Relaxed surfaces of CuScW2O8 (C2/c)

Miller indices refer to the conventional cell with roughly a = 9.6 Å, b = 11.7 Å, c = 5.1 Å, beta = 91.0°. A slab's termination, or an adsorbate's site, needn't be the most stable one. Unless it was free, the lattice is the bulk crystal's, which may come from another functional.

A (110) slab (4 Cu, 32 O, 4 Sc and 8 W atoms), relaxed in r2SCAN:
48
Lattice="4.9498 0 0 0.0838 7.4958 0 0 0 30.6534" pbc="T T F"
O 0.8 3.359 7.339
O 2.928 4.685 8.63
W 1.404 3.648 8.89
O 0.501 5.518 9.221
O 2.205 2.05 9.314
Cu 1.419 7.122 9.78
O 4.785 3.302 10.051
O 3.353 7.035 10.14
W 3.881 5.288 10.271
Sc 3.743 1.631 10.55
O 2.393 4.344 11.039
O 0.583 0.681 11.273
O 4.683 5.349 11.917
O 2.865 1.682 12.346
Sc 1.363 4.473 12.774
W 1.292 0.665 12.962
O 2.112 6.521 13.04
O 0.38 2.655 13.14
O 4.68 0.39 13.934
O 3.035 3.897 13.952
Cu 3.814 6.022 14.1
W 3.776 2.284 14.224
O 2.209 1.307 14.669
O 0.579 5.087 14.773
O 4.455 2.409 15.88
O 2.825 6.189 15.984
W 1.258 5.211 16.429
Cu 1.219 1.474 16.553
O 1.999 3.599 16.701
O 0.354 7.106 16.719
O 4.654 4.841 17.513
O 2.922 0.974 17.614
W 3.742 6.83 17.691
Sc 3.67 3.023 17.88
O 2.169 5.814 18.307
O 0.351 2.147 18.736
O 4.451 6.815 19.381
O 2.641 3.152 19.615
Sc 1.29 5.865 20.103
W 1.152 2.208 20.382
O 1.681 0.461 20.514
O 0.248 4.194 20.602
Cu 3.615 0.374 20.874
O 2.829 5.446 21.339
O 4.533 1.977 21.432
W 3.63 3.848 21.763
O 2.106 2.811 22.023
O 4.233 4.137 23.314

A (010) slab (4 Cu, 32 O, 4 Sc and 8 W atoms), relaxed in r2SCAN:
48
Lattice="4.9498 0 0 0.1675 9.5222 0 0 0 25.0941" pbc="T T F"
O 2.087 1.186 7.546
O 0.309 3.464 7.529
O 2.333 6.059 7.529
O 0.556 8.336 7.546
Cu 3.712 0 7.85
Sc 3.796 4.761 8.254
W 1.176 2.265 8.589
W 1.466 7.257 8.589
O 4.611 1.305 9.142
O 2.657 3.408 9.093
O 4.935 6.114 9.093
O 2.981 8.217 9.142
O 0.198 3.459 10.232
O 2.444 6.063 10.232
O 2.113 1.352 10.296
O 0.53 8.17 10.296
W 3.677 2.256 10.737
W 3.915 7.266 10.737
Sc 1.321 4.761 11.417
Cu 1.237 0 11.602
O 2.975 3.556 11.787
O 4.617 5.966 11.787
O 4.424 1.155 11.926
O 3.168 8.367 11.926
O 0.609 3.606 13.168
O 2.033 5.916 13.168
O 2.058 1.205 13.307
O 0.584 8.317 13.307
Cu 3.796 4.761 13.492
Sc 3.712 0 13.678
W 1.356 2.505 14.357
W 1.286 7.017 14.357
O 2.921 3.409 14.798
O 4.671 6.113 14.798
O 4.835 1.302 14.862
O 2.757 8.22 14.862
O 2.376 1.353 16.001
O 0.422 3.456 15.953
O 2.22 6.066 15.953
O 0.266 8.169 16.001
W 3.857 2.496 16.505
W 3.735 7.026 16.505
Sc 1.237 0 16.84
Cu 1.321 4.761 17.244
O 2.947 3.575 17.548
O 4.645 5.947 17.548
O 4.724 1.297 17.565
O 2.868 8.225 17.565

A (130) slab (6 Cu, 48 O, 6 Sc and 12 W atoms), relaxed in r2SCAN with the first 36 atoms held:
72
Lattice="4.9498 0 0 0.2513 15.4121 0 0 0 28.8602" pbc="T T F"
O 0.384 3.389 11.968
O 2.186 11.335 12.039
O 4.577 6.318 12.336
Sc 1.321 5.121 12.602
W 1.433 12.891 12.554
O 2.992 13.943 12.611
O 2.209 1.469 12.672
W 3.768 2.521 12.729
Sc 3.88 10.291 12.681
O 0.624 9.094 12.947
O 3.015 4.077 13.244
O 4.817 12.023 13.315
O 0.517 14.379 13.686
O 2.073 6.812 13.751
O 4.464 1.879 14.256
O 2.943 9.489 14.342
Cu 1.237 0.699 14.365
W 1.377 8.336 14.401
Cu 3.796 5.889 14.495
O 2.342 12.511 14.518
W 3.908 13.663 14.46
O 0.57 4.708 14.604
O 3.212 15.187 15.109
O 4.768 7.62 15.174
O 0.468 9.976 15.545
O 2.018 2.51 15.616
O 4.661 12.905 15.913
W 1.265 4.066 16.131
O 2.825 5.118 16.188
O 2.293 8.056 16.249
Sc 1.405 11.708 16.179
Sc 3.712 1.466 16.259
W 3.852 9.108 16.306
O 0.457 0.269 16.524
O 3.099 10.664 16.821
O 4.65 3.198 16.892
O 0.864 6.651 7.321
O 2.369 4.642 8.458
W 1.521 6.217 8.822
O 3.006 7.301 9.031
O 0.49 2.373 9.355
Sc 3.915 3.753 9.407
O 4.888 5.425 9.751
O 0.546 7.735 9.963
O 2.173 0.231 10.221
W 1.309 1.64 10.805
O 2.85 2.875 10.795
W 3.927 7.044 10.793
Cu 3.992 14.68 10.946
O 2.406 5.885 10.983
O 0.599 13.493 11.126
Cu 1.47 8.853 11.181
O 3.392 8.712 11.393
O 4.716 0.993 11.628
O 0.318 5.594 17.232
O 1.893 13.287 17.467
O 4.686 8.506 17.734
Cu 3.815 13.147 17.68
O 2.628 0.702 17.877
Cu 1.293 7.319 17.915
O 2.184 3.712 18.065
W 3.724 4.948 18.055
W 1.358 14.955 18.067
O 2.86 6.356 18.639
O 4.739 14.265 18.897
O 0.146 1.162 19.109
Sc 1.119 2.834 19.453
O 4.544 4.214 19.505
O 2.279 14.698 19.829
W 3.513 0.37 20.039
O 2.665 1.945 20.402
O 4.421 15.348 21.539

A (22-1) slab (8 Cu, 64 O, 8 Sc and 16 W atoms), relaxed in r2SCAN:
96
Lattice="7.4963 0 0 -1.5572 12.2521 0 0 0 26.133" pbc="T T F"
O -0.342 11.307 7.077
Cu 5.383 10.962 7.354
O 1.64 1.59 7.464
O 3.439 5.637 7.588
O 4.722 7.844 7.572
O 3.642 10.378 7.681
O 0.756 4.14 7.868
O -0.642 6.497 8.226
O 3.801 0.494 8.342
O 6.522 1.943 8.312
Sc 1.468 5.994 8.359
W 5.018 5.972 8.436
O 2.131 8.007 8.388
W 0.586 12 8.449
W 0.684 2.54 8.642
W 3.701 8.898 8.631
O 5.299 4.264 8.891
Sc 4.598 2.26 8.954
Cu -0.228 8.35 9
O 0.884 10.434 9.335
O 2.701 3.014 9.526
O 5.543 9.265 9.577
O 1.188 0.628 9.727
O 4.403 6.727 9.93
O 1.614 5.539 10.318
O 0.415 3.112 10.495
O 3.297 9.329 10.504
O 4.661 11.638 10.549
O 5.119 1.891 10.881
O 0.558 7.936 10.901
W 2.206 3.618 11.274
Sc 1.448 9.817 11.262
Cu 6.108 3.615 11.425
W 5.251 9.842 11.353
O 6.468 5.646 11.505
O 2.062 11.828 11.516
O 3.81 4.416 11.573
O -0.594 10.486 11.643
Cu 1.371 0.288 11.765
W 5.24 0.301 11.787
W 0.605 6.352 11.807
Sc 4.445 6.35 11.97
O 2.371 2.092 12.222
O 5.285 8.246 12.193
O 2.568 6.986 12.547
O 7.082 0.914 12.6
O 1.256 4.603 12.606
O 4.26 10.72 12.786
O 1.569 9.449 13.347
O 6.13 3.315 13.527
O 0.304 7.003 13.533
O 4.818 0.931 13.586
O 5.015 5.826 13.911
O 0.543 11.923 13.94
Sc 2.941 1.567 14.163
W 6.78 1.566 14.326
W 2.145 7.616 14.346
Cu 6.015 7.629 14.368
O -1.074 9.683 14.49
O 0.917 2.271 14.628
O 3.576 3.501 14.56
O 3.767 8.342 14.617
Cu 1.278 4.303 14.708
W 0.577 10.327 14.78
W 5.18 4.299 14.859
Sc 4.38 10.352 14.871
O 5.271 12.233 15.232
O 2.267 6.026 15.252
O -0.526 4.806 15.638
O 1.167 8.531 15.584
O 2.531 10.84 15.629
O 5.772 2.378 15.815
O 2.983 1.19 16.203
O 6.198 7.289 16.406
O 4.684 4.903 16.607
O 0.285 10.905 16.556
O 4.944 9.735 16.798
Cu -1.44 11.82 17.133
O 2.087 3.653 17.242
Sc 2.788 5.658 17.179
W 6.702 5.377 17.491
W 2.128 11.271 17.502
W 2.367 1.945 17.697
W 5.242 8.169 17.684
O 3.697 12.163 17.745
Sc 5.917 1.923 17.774
O 0.863 5.974 17.821
O 3.585 7.423 17.791
O 0.531 1.42 17.906
O 6.629 3.777 18.264
O 3.946 2.28 18.545
O 2.187 9.791 18.452
O 2.663 0.073 18.561
O 5.746 6.327 18.669
Cu 0.446 9.207 18.779
O 6.171 8.862 19.056
